Relaxed point defects in SnSi2N4 (R-3)

Each is one defect in a periodic cell, named by the atoms that it adds and removes. Nearby atoms may have rearranged, and its site needn't be the most stable one. Unless it was free, the lattice is the bulk crystal's, which may come from another functional.

Si in place of one N atom (N47Si25Sn12, charge -4, atomic moments summing to 0.7 μB), loosely relaxed in r2SCAN:
84
Lattice="6.9297 4.0009 -6.1394 -6.9297 4.0009 -6.1394 0 8.0018 6.1394" pbc="T T T"
N -1.887 6.482 -9.945
Si 2.732 7.899 -8.539
N 1.954 9.446 -8.457
Si -1.501 5.747 -8.414
N 0.19 5.604 -8.224
N -2.275 9.158 -8.194
N -0.257 10.969 -7.326
N 2.431 6.813 -7.223
N -2.01 6.672 -7.076
Si 1.363 10.397 -7.145
Si 1.279 5.57 -6.904
Si -5.022 6.297 -6.86
Si -2.725 8.216 -6.873
N 4.637 5.232 -5.653
N -4.194 5.359 -5.624
N 0.045 13.448 -5.586
N 4.997 8 -5.53
Si -3.981 3.653 -5.359
N 0.391 5.563 -5.39
Si 5.849 6.509 -5.445
Sn 3.003 7.663 -5.383
N -2.427 8.974 -5.381
Si 0.978 9.016 -5.4
Sn -1.057 10.594 -5.364
N -2.426 12.151 -5.354
N -2.271 3.692 -5.347
Sn -1.739 5.653 -5.342
Si -1.676 13.698 -5.337
Sn -5.46 6.333 -4.104
N -4.687 3.119 -3.893
Si 1.168 5.362 -3.859
Si -2.867 8.348 -3.862
N 2.442 11.802 -3.899
N 2.111 3.904 -3.842
Sn 4.111 4.346 -3.836
N 6.335 6.27 -3.809
N -4.599 8.196 -3.814
Sn 1.159 13.358 -3.839
Si 1.548 10.322 -3.696
N 2.378 6.578 -3.556
N -2.146 6.768 -3.627
N -0.006 11.003 -3.329
N -2.526 4.235 -2.506
N 0.048 5.373 -2.508
N -2.314 9.35 -2.512
Si 5.562 6.569 -2.358
N 4.462 7.881 -2.414
N 2.163 9.343 -2.389
N 4.614 12.693 -2.381
N 1.889 1.543 -2.267
Si -1.68 5.7 -2.335
Si 2.772 7.711 -2.292
Sn 5.283 9.71 -2.284
Sn -4.111 11.737 -2.254
Si -1.193 10.694 -2.186
N -2.142 12.141 -2.17
Sn -1.225 2.558 -2.146
N 2.545 3.876 -0.857
Sn 1.22 5.387 -0.798
N -1.864 6.444 -0.78
N -4.81 7.969 -0.823
Sn -2.818 8.259 -0.821
Si -5.772 9.406 -0.788
N 2.324 12.18 -0.762
Si 4.054 12.255 -0.836
N 2.288 7.143 -0.726
N -0.442 10.293 -0.685
Sn 1.588 10.306 -0.696
N 4.653 10.626 -0.543
N -4.617 10.718 -0.549
N 0.497 2.572 0.122
Si -1.469 5.636 0.715
Si 2.816 7.847 0.777
Si -1.23 10.367 0.84
N 0.227 5.573 0.958
N -2.294 9.027 0.965
N 2.106 9.394 1.028
N -2.137 6.477 2.045
N 2.326 6.903 2.124
N -0.186 10.433 2.149
Si 1.281 5.556 2.307
Si -2.802 8.05 2.271
Si 1.491 10.301 2.357
N 0.41 5.721 3.812

Sn in place of one N atom (N47Si24Sn13, charge +1), loosely relaxed in r2SCAN:
84
Lattice="6.9297 4.0009 -6.1394 -6.9297 4.0009 -6.1394 0 8.0018 6.1394" pbc="T T T"
N -0.344 10.412 -9.928
Si -1.539 5.619 -8.46
Si 2.71 7.626 -8.503
Si -1.233 10.555 -8.452
N 0.176 5.483 -8.226
N -2.111 9.045 -8.208
N 2.015 9.278 -8.173
Sn 0.004 8.068 -7.177
N -2.11 6.577 -7.109
N -0.136 10.486 -7.075
Si 1.427 5.7 -6.958
Si -2.85 8.151 -6.885
Si 1.629 10.375 -6.845
N 4.738 5.251 -5.57
N -4.645 5.383 -5.624
N 0.042 13.314 -5.617
Si -4.104 3.724 -5.438
N -2.377 3.778 -5.401
N 0.433 5.646 -5.415
Sn 2.813 7.566 -5.371
N -2.211 8.818 -5.397
N 1.906 9.561 -5.362
N -2.473 12.169 -5.363
Si -1.662 13.696 -5.363
Sn -1.621 5.633 -5.344
Si 5.808 6.622 -5.328
N 4.828 8.025 -5.28
Sn -1.18 10.65 -5.302
N -4.743 3.178 -3.959
Sn 4.117 4.28 -3.865
N -4.545 8.181 -3.852
Sn 1.165 13.413 -3.872
N 2.125 3.97 -3.839
Si 1.169 5.421 -3.841
Sn -5.21 6.261 -3.836
Si -2.82 8.258 -3.849
Si 1.706 10.319 -3.833
N 2.469 11.875 -3.818
N -1.853 14.454 -3.818
N -2.338 6.573 -3.623
N -0.021 10.646 -3.607
N 2.307 6.682 -3.478
N -0.021 5.333 -2.543
N -2.233 9.228 -2.53
N 2.271 9.388 -2.474
N 1.876 1.582 -2.327
Sn -1.135 2.561 -2.281
N -2.523 4.042 -2.273
Si -1.744 5.609 -2.282
N -6.525 9.558 -2.34
Sn 5.291 9.716 -2.29
Si -1.152 10.589 -2.281
Sn -4.147 11.751 -2.317
N -2.135 12.02 -2.316
Si 2.828 7.736 -2.244
N 4.571 7.819 -2.24
Si 1.666 2.346 -0.793
N 2.413 3.915 -0.797
Sn 1.117 5.492 -0.818
N -1.915 6.383 -0.751
N -4.749 7.972 -0.803
Sn -2.737 8.255 -0.786
Si -5.751 9.394 -0.813
N -0.387 10.403 -0.751
Sn 1.667 10.412 -0.775
N 2.449 12.304 -0.761
Si 4.174 12.302 -0.777
N 2.268 7.174 -0.719
N -4.658 10.742 -0.612
N 4.699 10.656 -0.552
N -0.031 2.645 -0.546
Si -1.535 5.631 0.784
Si 2.751 7.881 0.773
Si -1.247 10.474 0.76
N 0.175 5.474 0.958
N -2.255 9.1 0.97
N 2.114 9.467 0.965
N -2.106 6.575 2.097
N 2.278 6.885 2.086
N -0.172 10.568 2.089
Si 1.261 5.504 2.282
Si -2.755 8.148 2.309
Si 1.52 10.36 2.296
N -2.206 8.826 3.818

Sn in place of one N atom (N47Si24Sn13, charge +3), loosely relaxed in r2SCAN:
84
Lattice="6.9297 4.0009 -6.1394 -6.9297 4.0009 -6.1394 0 8.0018 6.1394" pbc="T T T"
N -1.902 6.5 -9.967
N 2.269 7.152 -9.88
Si -1.64 5.671 -8.486
Si -1.235 10.518 -8.458
N 0.105 5.508 -8.191
N -2.204 9.092 -8.216
N 2.102 9.432 -8.225
N -2.089 6.635 -7.088
N -0.14 10.554 -7.12
Sn 0.074 7.696 -7.034
Si -2.851 8.214 -6.877
Si 1.578 10.403 -6.885
Si 0.68 4.603 -6.809
N 4.567 5.322 -5.624
N -4.571 5.393 -5.554
Sn 2.865 7.587 -5.628
N 0.035 13.406 -5.561
N -2.4 3.764 -5.364
N 0.243 5.499 -5.397
Si 5.773 6.609 -5.36
N 4.836 8.046 -5.381
N -2.216 8.865 -5.378
N 1.892 9.521 -5.435
Sn -1.144 10.653 -5.352
N -2.443 12.171 -5.379
Si -1.685 13.72 -5.358
Si -4.12 3.688 -5.318
Sn -1.877 5.68 -5.274
N 2.115 3.942 -3.895
Sn 4.086 4.339 -3.867
Si 1.158 5.386 -3.883
Sn -5.276 6.353 -3.853
Si 1.718 10.302 -3.907
N 2.499 11.861 -3.877
N 6.538 6.357 -3.83
N 2.331 6.683 -3.751
N -4.51 8.219 -3.783
Si -2.78 8.347 -3.804
Sn 1.183 13.388 -3.815
N -2.238 6.699 -3.56
N 0.009 10.735 -3.636
N 2.247 9.283 -2.607
N 0.09 5.42 -2.516
N -2.144 9.295 -2.456
N -2.347 4.166 -2.357
Si 2.865 7.658 -2.395
N 1.917 1.573 -2.304
Sn -1.121 2.546 -2.258
Si -4.021 3.939 -2.32
Si -1.598 5.729 -2.263
N 4.586 7.811 -2.334
N -6.512 9.616 -2.299
Sn 5.304 9.706 -2.294
Si -1.113 10.696 -2.304
Sn -4.169 11.718 -2.269
N -2.165 12.061 -2.305
N 4.603 12.894 -2.323
Si 1.69 2.324 -0.767
Sn 1.156 5.485 -0.772
N 2.333 7.153 -0.798
N -4.769 8 -0.752
Sn -2.767 8.268 -0.774
Si -5.766 9.42 -0.758
Sn 1.921 10.113 -0.813
N 2.293 12.133 -0.805
Si 4.029 12.321 -0.805
N 2.42 3.893 -0.749
N -1.831 6.454 -0.731
N -0.189 10.869 -0.731
N 4.573 10.642 -0.568
N -0.018 2.563 -0.531
N -4.671 10.755 -0.519
Si -1.503 5.66 0.783
Si 2.805 7.803 0.763
Si -1.208 10.542 0.802
N -2.142 9.113 0.936
N 0.197 5.442 0.997
N 2.072 9.342 1.004
N -2.077 6.594 2.103
N 2.338 6.85 2.104
N -0.151 10.566 2.128
Si 1.277 5.517 2.324
Si -2.723 8.17 2.279
Si 1.537 10.324 2.311

Sn in place of one N atom (N47Si24Sn13, charge +5), loosely relaxed in r2SCAN:
84
Lattice="6.9297 4.0009 -6.1394 -6.9297 4.0009 -6.1394 0 8.0018 6.1394" pbc="T T T"
N -0.297 10.335 -9.98
Si -1.476 5.631 -8.46
Si -1.259 10.437 -8.497
Si 2.675 7.862 -8.384
N -2.251 9.067 -8.265
N 0.22 5.447 -8.237
N 2.117 9.464 -8.244
N -2.061 6.521 -7.115
N -0.203 10.531 -7.143
Si 1.486 10.388 -6.97
Si 1.293 5.49 -6.92
N 2.107 7.055 -6.909
Si -2.675 8.103 -6.923
Sn 3.838 8.064 -5.653
N 4.714 5.161 -5.586
N -4.512 5.328 -5.591
N 0.044 13.379 -5.619
N -2.448 12.168 -5.477
Sn -1.834 5.522 -5.375
N 0.315 5.655 -5.377
Si 6.087 6.088 -5.381
N -1.933 8.7 -5.39
N 1.874 9.545 -5.427
Sn -1.161 10.671 -5.364
Si -1.662 13.702 -5.404
Si -4.075 3.627 -5.329
N -2.345 3.581 -5.27
Sn 0.76 7.777 -5.263
Sn -5.13 6.35 -3.875
N -4.483 8.258 -3.916
Si -2.735 8.255 -3.87
Si 1.73 10.396 -3.862
N 2.475 11.937 -3.923
Sn 1.136 13.459 -3.885
N -4.667 3.164 -3.775
N 2.124 3.969 -3.833
Sn 4.117 4.178 -3.841
Si 1.124 5.343 -3.793
N -1.823 14.417 -3.84
N 1.968 6.894 -3.708
N 0.008 10.603 -3.663
N -2.263 6.561 -3.618
N -2.205 9.265 -2.578
N 2.337 9.436 -2.564
N 0.001 5.219 -2.459
N 4.538 7.735 -2.538
Si 2.786 7.756 -2.394
N -6.495 9.617 -2.359
N 2.005 1.572 -2.332
Sn -1.125 2.617 -2.298
Sn 5.313 9.601 -2.317
Si -1.096 10.595 -2.304
Sn -4.051 11.729 -2.3
N -2.06 12.021 -2.298
N 4.634 12.936 -2.321
Si -1.677 5.683 -2.222
N -2.512 4.12 -1.997
Sn -2.907 8.398 -0.882
Si 1.824 2.305 -0.801
Sn 1.243 5.443 -0.795
N -1.869 6.585 -0.771
N 2.283 7.205 -0.825
N -4.841 7.965 -0.789
Si -5.778 9.414 -0.811
Sn 1.712 10.309 -0.813
N -0.327 10.392 -0.775
Si 4.124 12.253 -0.829
N 2.535 3.879 -0.696
N 2.407 12.222 -0.746
N 0.064 2.512 -0.576
N 4.7 10.63 -0.622
N -4.555 10.66 -0.558
Si 2.788 7.879 0.713
Si -1.124 10.357 0.748
Si -1.178 6.713 0.777
N 0.191 5.714 0.941
N -1.911 8.769 0.905
N 2.151 9.453 0.949
N 2.36 6.923 2.071
N -0.116 10.512 2.111
N -2.125 6.589 2.16
Si 1.317 5.59 2.287
Si 1.577 10.317 2.302
Si -2.773 8.167 2.361

Sn in place of one N atom (N47Si24Sn13, charge -1), loosely relaxed in r2SCAN:
84
Lattice="6.9297 4.0009 -6.1394 -6.9297 4.0009 -6.1394 0 8.0018 6.1394" pbc="T T T"
N -1.829 6.512 -9.941
Si 2.795 7.841 -8.473
Si -1.263 10.565 -8.514
Si -1.494 5.747 -8.411
N 2.081 9.412 -8.302
N 0.201 5.559 -8.203
N -2.185 9.143 -8.223
N 2.501 6.735 -7.21
N -0.219 10.889 -7.236
N -2.058 6.658 -7.064
Si 1.426 10.344 -6.993
Si 1.332 5.511 -6.919
Si -2.745 8.228 -6.883
N 4.647 5.306 -5.594
N -4.638 5.357 -5.627
N 0.079 13.419 -5.576
N 4.996 8.053 -5.462
Si -4.07 3.713 -5.361
N 0.473 5.519 -5.387
Si 5.857 6.578 -5.396
Sn 3.068 7.586 -5.36
N -2.367 9.023 -5.39
Sn -1.111 10.719 -5.367
N -2.434 12.229 -5.372
N -2.346 3.834 -5.345
Sn -1.579 5.712 -5.348
Sn 0.712 8.574 -5.346
Si -1.628 13.752 -5.338
Sn -5.237 6.316 -3.903
N 6.57 6.387 -3.86
Si -2.815 8.371 -3.858
N -4.647 3.146 -3.849
N 2.148 3.892 -3.838
Sn 4.12 4.327 -3.826
Si 1.225 5.346 -3.835
N -4.539 8.212 -3.82
Si 1.594 10.298 -3.757
N 2.478 11.815 -3.827
Sn 1.186 13.387 -3.828
N -2.191 6.724 -3.639
N 2.455 6.533 -3.519
N -0.063 10.961 -3.512
N 0.07 5.382 -2.523
N -2.256 9.339 -2.512
N -2.434 4.188 -2.35
N 4.544 7.868 -2.434
N 2.198 9.345 -2.412
N 1.888 1.544 -2.32
Sn -1.187 2.591 -2.279
Si -1.639 5.722 -2.309
Si 2.839 7.71 -2.292
N -6.477 9.673 -2.319
Sn 5.331 9.722 -2.278
Sn -4.115 11.741 -2.262
N 4.697 12.824 -2.329
Si -1.185 10.722 -2.235
N -2.146 12.148 -2.221
Si 1.723 2.326 -0.81
N 2.488 3.877 -0.788
Sn 1.226 5.459 -0.808
N -1.823 6.482 -0.767
N -4.779 7.938 -0.777
Sn -2.789 8.295 -0.796
Si -5.734 9.39 -0.778
N 2.39 12.153 -0.753
Si 4.106 12.3 -0.793
N 2.344 7.158 -0.732
Sn 1.616 10.296 -0.722
N -0.424 10.435 -0.712
N 0.013 2.588 -0.593
N -4.598 10.716 -0.547
N 4.745 10.692 -0.547
Si -1.441 5.696 0.743
Si 2.816 7.863 0.778
Si -1.263 10.497 0.796
N 0.251 5.533 0.959
N -2.277 9.119 0.979
N 2.077 9.387 1.003
N -2.073 6.567 2.079
N 2.353 6.895 2.114
N -0.174 10.538 2.119
Si 1.306 5.552 2.307
Si -2.759 8.131 2.298
Si 1.518 10.305 2.319

Sn in place of one N atom (N47Si24Sn13, charge -3), loosely relaxed in r2SCAN:
84
Lattice="6.9297 4.0009 -6.1394 -6.9297 4.0009 -6.1394 0 8.0018 6.1394" pbc="T T T"
Si -1.309 10.521 -8.554
Si 2.732 7.864 -8.507
Si -1.514 5.649 -8.374
N 2.04 9.438 -8.363
N 0.17 5.411 -8.182
N -2.168 9.093 -8.221
N 2.319 6.772 -7.299
N -0.239 10.882 -7.291
N -2.038 6.604 -7.041
Si 1.405 10.362 -7.05
Si 1.288 5.488 -6.908
Si -2.679 8.204 -6.892
N 4.711 5.81 -6.239
N -4.641 5.345 -5.645
N 0.063 13.376 -5.578
Si -4.091 3.703 -5.373
N 0.456 5.475 -5.362
Sn 3.176 7.36 -5.433
N 5.014 8.167 -5.397
N -2.351 8.977 -5.373
Sn -1.089 10.633 -5.389
N -2.437 12.163 -5.405
N -2.369 3.81 -5.318
Sn -1.588 5.688 -5.311
Sn 0.9 8.623 -5.337
Si -1.644 13.693 -5.302
Sn -5.287 6.324 -3.959
N -4.71 3.159 -3.878
Sn 4.126 4.246 -3.933
N 6.523 6.371 -3.929
Si -2.842 8.349 -3.862
Si 1.195 5.317 -3.79
N -4.576 8.216 -3.834
N 2.42 11.825 -3.836
Sn 1.14 13.4 -3.818
N 2.043 3.851 -3.658
Si 1.584 10.3 -3.702
N -1.823 14.347 -3.742
N -2.247 6.7 -3.629
N 2.381 6.549 -3.501
N -0.095 10.888 -3.484
N 0.022 5.442 -2.507
N -2.284 9.304 -2.508
N 4.513 7.85 -2.446
N 4.662 12.695 -2.385
N 1.856 1.49 -2.284
N -2.492 4.185 -2.335
Si -1.682 5.711 -2.292
Si 2.808 7.7 -2.282
N 2.215 9.375 -2.349
Sn 5.27 9.729 -2.274
Sn -4.136 11.716 -2.254
Si -1.201 10.663 -2.202
Sn -1.321 2.506 -2.126
N -2.176 12.064 -2.138
Si 1.785 2.36 -0.821
N 2.572 3.878 -0.757
Sn 1.225 5.381 -0.819
N -1.862 6.507 -0.771
N -4.812 7.949 -0.816
Sn -2.834 8.294 -0.804
Si -5.774 9.385 -0.789
Si 4.129 12.323 -0.767
N 2.302 7.144 -0.725
Sn 1.616 10.317 -0.653
N -0.439 10.383 -0.665
N 2.401 12.178 -0.689
N 0.156 2.853 -0.611
N -4.632 10.7 -0.544
N 4.766 10.704 -0.49
Si -1.002 2.747 0.653
Si -1.447 5.766 0.743
Si 2.801 7.847 0.777
N 0.25 5.622 0.946
Si -1.297 10.459 0.852
N -2.353 9.108 0.967
N 2.061 9.379 1.061
N -2.118 6.566 2.069
N 2.361 6.88 2.123
N -0.271 10.448 2.211
Si 1.279 5.568 2.3
Si -2.817 8.102 2.275
Si 1.433 10.287 2.385
N 0.413 5.687 3.809

Sn in place of one N atom (N47Si24Sn13, charge +2, atomic moments summing to 0.6 μB), loosely relaxed in r2SCAN:
84
Lattice="6.9297 4.0009 -6.1394 -6.9297 4.0009 -6.1394 0 8.0018 6.1394" pbc="T T T"
N -1.887 6.491 -9.962
Si -1.625 5.673 -8.474
Si 2.816 7.928 -8.486
Si -1.23 10.51 -8.455
N 0.117 5.455 -8.176
N -2.23 9.117 -8.221
N -2.083 6.629 -7.094
Sn 0.347 7.599 -7.1
N -0.125 10.587 -7.133
Si -2.812 8.212 -6.881
Si 1.592 10.43 -6.897
Si 0.687 4.553 -6.791
N 4.594 5.288 -5.612
N -4.578 5.419 -5.575
Sn 2.789 7.594 -5.565
N 0.043 13.419 -5.564
Si -4.125 3.719 -5.368
N -2.403 3.783 -5.388
N 0.233 5.406 -5.369
Si 5.755 6.611 -5.364
N 4.798 8.038 -5.38
N -2.243 8.88 -5.369
N 1.942 9.602 -5.43
Sn -1.119 10.615 -5.368
N -2.427 12.15 -5.368
Si -1.677 13.704 -5.353
Sn -1.853 5.702 -5.282
N 2.118 3.927 -3.881
Sn 4.089 4.332 -3.851
Si 1.147 5.356 -3.857
Sn -5.288 6.365 -3.869
Si 1.725 10.331 -3.904
N -4.696 3.192 -3.829
N 6.53 6.37 -3.837
N -4.52 8.229 -3.793
Si -2.79 8.348 -3.808
N 2.497 11.89 -3.838
Sn 1.188 13.421 -3.818
N 2.308 6.651 -3.672
N -2.224 6.707 -3.563
N 0.008 10.716 -3.633
N 2.261 9.284 -2.613
N 0.061 5.37 -2.5
N -2.154 9.296 -2.454
N -2.413 4.155 -2.369
Si 2.863 7.645 -2.373
N 1.899 1.577 -2.306
Sn -1.151 2.571 -2.255
Si -1.634 5.702 -2.265
N 4.583 7.804 -2.328
N -6.521 9.624 -2.306
Sn 5.295 9.695 -2.296
Si -1.115 10.692 -2.308
Sn -4.159 11.736 -2.285
N -2.157 12.065 -2.309
N 4.623 12.877 -2.31
N -4.746 5.523 -2.108
Si 1.687 2.347 -0.778
N 2.441 3.903 -0.76
Sn 1.161 5.482 -0.772
N 2.315 7.179 -0.775
Sn -2.771 8.266 -0.775
Si -5.766 9.441 -0.767
Sn 1.934 10.1 -0.809
N 2.305 12.11 -0.786
Si 4.038 12.308 -0.793
N -1.841 6.446 -0.734
N -4.769 8.035 -0.746
N -0.197 10.846 -0.729
N 4.57 10.619 -0.565
N -4.682 10.784 -0.555
N -0.027 2.593 -0.535
Si -1.523 5.647 0.78
Si 2.817 7.801 0.779
Si -1.223 10.548 0.805
N -2.156 9.118 0.94
N 0.184 5.444 0.993
N 2.087 9.342 1.016
N -2.088 6.592 2.101
N 2.324 6.855 2.107
N -0.163 10.552 2.131
Si 1.266 5.521 2.319
Si -2.723 8.172 2.29
Si 1.527 10.322 2.311

Sn in place of one N atom (N47Si24Sn13, charge +4, atomic moments summing to 0.7 μB), loosely relaxed in r2SCAN:
84
Lattice="6.9297 4.0009 -6.1394 -6.9297 4.0009 -6.1394 0 8.0018 6.1394" pbc="T T T"
N -1.897 6.508 -9.974
N 2.244 7.154 -9.917
Si -1.632 5.683 -8.501
Si -1.237 10.496 -8.465
N 0.112 5.521 -8.175
N -2.247 9.114 -8.238
N 2.122 9.448 -8.245
N -2 6.686 -7.08
N -0.139 10.467 -7.118
Sn 0.158 7.519 -6.914
Si -2.829 8.248 -6.879
Si 1.581 10.383 -6.887
Si 0.667 4.561 -6.805
N 4.548 5.339 -5.63
N -4.534 5.406 -5.564
N 0.029 13.394 -5.568
Sn 2.865 7.646 -5.526
Si -4.126 3.677 -5.35
N -2.407 3.753 -5.365
N 0.218 5.521 -5.417
Si 5.774 6.601 -5.371
N 4.84 8.054 -5.383
N -2.199 8.862 -5.366
N 1.907 9.537 -5.417
N -2.441 12.164 -5.377
Si -1.69 13.716 -5.362
Sn -1.942 5.675 -5.262
Sn -1.133 10.646 -5.349
N 2.101 3.953 -3.907
Sn 4.075 4.339 -3.876
Si 1.143 5.39 -3.885
Sn -5.293 6.373 -3.87
Si 1.72 10.318 -3.891
N 2.501 11.871 -3.866
N 6.531 6.348 -3.841
N -4.509 8.224 -3.787
Si -2.779 8.349 -3.799
Sn 1.171 13.376 -3.823
N 2.303 6.696 -3.731
N 0.009 10.746 -3.625
N -2.238 6.698 -3.547
N 2.262 9.287 -2.604
N 0.083 5.405 -2.514
N -2.152 9.302 -2.45
Si -4.027 3.989 -2.427
Si 2.87 7.658 -2.374
N 1.929 1.586 -2.312
Sn -1.117 2.529 -2.261
N -2.362 4.153 -2.348
Si -1.596 5.729 -2.255
N 4.596 7.806 -2.335
N -6.518 9.601 -2.306
Sn 5.301 9.704 -2.293
Si -1.118 10.7 -2.298
Sn -4.167 11.724 -2.279
N -2.163 12.08 -2.293
N 4.601 12.893 -2.324
Si 1.701 2.333 -0.778
Sn 1.17 5.475 -0.777
N 2.331 7.158 -0.787
N -4.788 7.985 -0.751
Sn -2.788 8.269 -0.777
Si -5.774 9.411 -0.768
Sn 1.953 10.127 -0.809
N 2.289 12.144 -0.801
Si 4.024 12.327 -0.808
N 2.447 3.89 -0.745
N -1.841 6.452 -0.73
N -0.194 10.876 -0.725
N 4.559 10.639 -0.57
N -0.012 2.565 -0.535
N -4.683 10.751 -0.54
Si -1.493 5.677 0.783
Si 2.806 7.804 0.773
Si -1.211 10.532 0.803
N -2.15 9.109 0.93
N 0.2 5.436 0.989
N 2.08 9.347 1.005
N -2.078 6.593 2.103
N 2.328 6.852 2.106
N -0.152 10.567 2.125
Si 1.275 5.517 2.322
Si -2.721 8.169 2.279
Si 1.537 10.331 2.303

Sn in place of one N atom (N47Si24Sn13, charge -2, atomic moments summing to 0.7 μB), loosely relaxed in r2SCAN:
84
Lattice="6.9297 4.0009 -6.1394 -6.9297 4.0009 -6.1394 0 8.0018 6.1394" pbc="T T T"
N -1.847 6.51 -9.951
Si 2.78 7.829 -8.472
Si -1.258 10.536 -8.548
Si -1.492 5.764 -8.415
N 2.076 9.404 -8.303
N 0.201 5.679 -8.178
N -2.194 9.121 -8.236
N -0.203 10.924 -7.324
N 2.509 6.766 -7.169
N -2.106 6.633 -7.069
Si 1.401 10.352 -7.01
Si 1.329 5.551 -6.903
Si -2.78 8.206 -6.899
N -4.654 5.341 -5.622
N 4.641 5.289 -5.609
N 0.08 13.424 -5.57
N 5.022 8.044 -5.492
N 0.46 5.508 -5.382
Sn -1.589 5.715 -5.351
Si 5.846 6.554 -5.418
N -2.435 8.98 -5.423
Sn -1.122 10.733 -5.393
N -2.459 12.259 -5.422
Si -4.083 3.694 -5.342
N -2.357 3.833 -5.33
Sn 3.056 7.684 -5.341
Sn 0.657 8.65 -5.263
Si -1.63 13.761 -5.349
Sn -5.251 6.315 -3.899
N 6.56 6.335 -3.897
Si -2.82 8.372 -3.877
N 2.54 11.801 -3.864
N -4.657 3.107 -3.838
N 2.136 3.884 -3.849
Sn 4.107 4.326 -3.845
Si 1.215 5.342 -3.835
N -4.549 8.211 -3.793
Sn 1.165 13.298 -3.792
Si 1.63 10.314 -3.689
N -2.202 6.721 -3.639
N 2.435 6.529 -3.516
N 0.133 11.096 -3.266
N 0.056 5.371 -2.524
N 4.55 7.838 -2.474
N -2.222 9.347 -2.536
N -2.448 4.192 -2.356
N 2.279 9.346 -2.377
N 1.893 1.52 -2.33
Sn -1.204 2.6 -2.274
Si -1.651 5.721 -2.309
Si 2.851 7.695 -2.292
N -6.473 9.697 -2.314
Sn 5.328 9.691 -2.273
Sn -4.082 11.729 -2.266
Si -1.136 10.737 -2.216
N -2.115 12.152 -2.234
Si 1.71 2.297 -0.819
N 2.453 3.852 -0.825
Sn 1.225 5.452 -0.818
N -1.818 6.484 -0.766
N -4.771 7.939 -0.773
Sn -2.779 8.308 -0.807
Si -5.732 9.387 -0.772
N 2.377 12.174 -0.775
Si 4.099 12.301 -0.809
N 2.341 7.144 -0.736
Sn 1.586 10.321 -0.738
N -0.447 10.411 -0.668
N 0.005 2.552 -0.607
N 4.752 10.701 -0.561
N -4.582 10.708 -0.55
Si -1.423 5.686 0.738
Si 2.804 7.873 0.765
Si -1.273 10.497 0.822
N 0.268 5.532 0.956
N -2.262 9.11 0.978
N 2.043 9.387 0.987
N -2.03 6.557 2.083
N 2.363 6.899 2.108
N -0.181 10.539 2.139
Si 1.311 5.561 2.313
Si -2.722 8.12 2.29
Si 1.51 10.293 2.317
N -2.226 8.825 3.804

Sn in place of one N atom (N47Si24Sn13, charge -4, atomic moments summing to 0.7 μB), loosely relaxed in r2SCAN:
84
Lattice="6.9297 4.0009 -6.1394 -6.9297 4.0009 -6.1394 0 8.0018 6.1394" pbc="T T T"
N 2.206 7.122 -10.011
Si -1.301 10.487 -8.601
Si 2.718 7.855 -8.513
Si -1.519 5.668 -8.375
N 2.041 9.434 -8.369
N 0.165 5.542 -8.163
N -2.171 9.07 -8.235
N -0.218 10.91 -7.402
N 2.329 6.804 -7.266
Si 1.378 10.358 -7.064
N -2.082 6.587 -7.037
Si 1.284 5.528 -6.894
Si -2.699 8.195 -6.898
N 4.697 5.804 -6.252
N -4.646 5.333 -5.64
N 0.059 13.391 -5.573
N -2.467 12.202 -5.459
Si -4.104 3.685 -5.357
N 0.442 5.47 -5.356
Sn 3.174 7.445 -5.416
N -2.39 8.961 -5.397
Sn -1.087 10.674 -5.43
N -2.38 3.803 -5.299
Sn -1.602 5.685 -5.31
Sn 0.829 8.661 -5.293
Si -1.652 13.709 -5.31
Sn -5.296 6.33 -3.959
N 6.514 6.299 -3.977
Sn 4.104 4.247 -3.95
Si -2.837 8.358 -3.876
N 2.467 11.798 -3.877
Si 1.18 5.312 -3.786
N -4.578 8.221 -3.816
Sn 1.126 13.315 -3.792
N 2.027 3.842 -3.67
N -1.859 14.345 -3.748
N -2.253 6.702 -3.628
Si 1.611 10.298 -3.64
N 2.355 6.534 -3.476
N 0.088 10.994 -3.225
N 0.003 5.424 -2.504
N 4.52 7.816 -2.5
N -2.254 9.312 -2.519
N 4.661 12.692 -2.393
N -2.507 4.187 -2.345
Si -1.696 5.709 -2.291
Si 2.822 7.681 -2.279
N 2.303 9.37 -2.317
Sn 5.264 9.698 -2.268
Sn -4.102 11.706 -2.252
Si -1.155 10.669 -2.16
Sn -1.342 2.509 -2.118
N -2.144 12.067 -2.134
Si 1.784 2.338 -0.828
N 2.552 3.863 -0.781
Sn 1.23 5.38 -0.834
N -1.861 6.513 -0.772
N -4.813 7.944 -0.809
Sn -2.835 8.304 -0.811
Si -5.777 9.38 -0.787
Si 4.116 12.328 -0.783
N 2.303 7.134 -0.725
Sn 1.587 10.337 -0.674
N 2.384 12.197 -0.71
N 0.155 2.816 -0.628
N -0.458 10.355 -0.604
N -4.621 10.69 -0.547
N 4.771 10.721 -0.499
Si -1.006 2.718 0.626
N -1.871 4.164 0.703
Si -1.421 5.766 0.735
Si 2.787 7.862 0.768
N 0.274 5.636 0.939
Si -1.309 10.452 0.887
N -2.349 9.098 0.968
N 2.025 9.382 1.046
N -2.082 6.553 2.072
N 2.375 6.888 2.121
N -0.281 10.441 2.24
Si 1.288 5.58 2.305
Si -2.791 8.086 2.266
Si 1.423 10.275 2.386
N 0.416 5.709 3.811
N 1.874 9.476 3.848
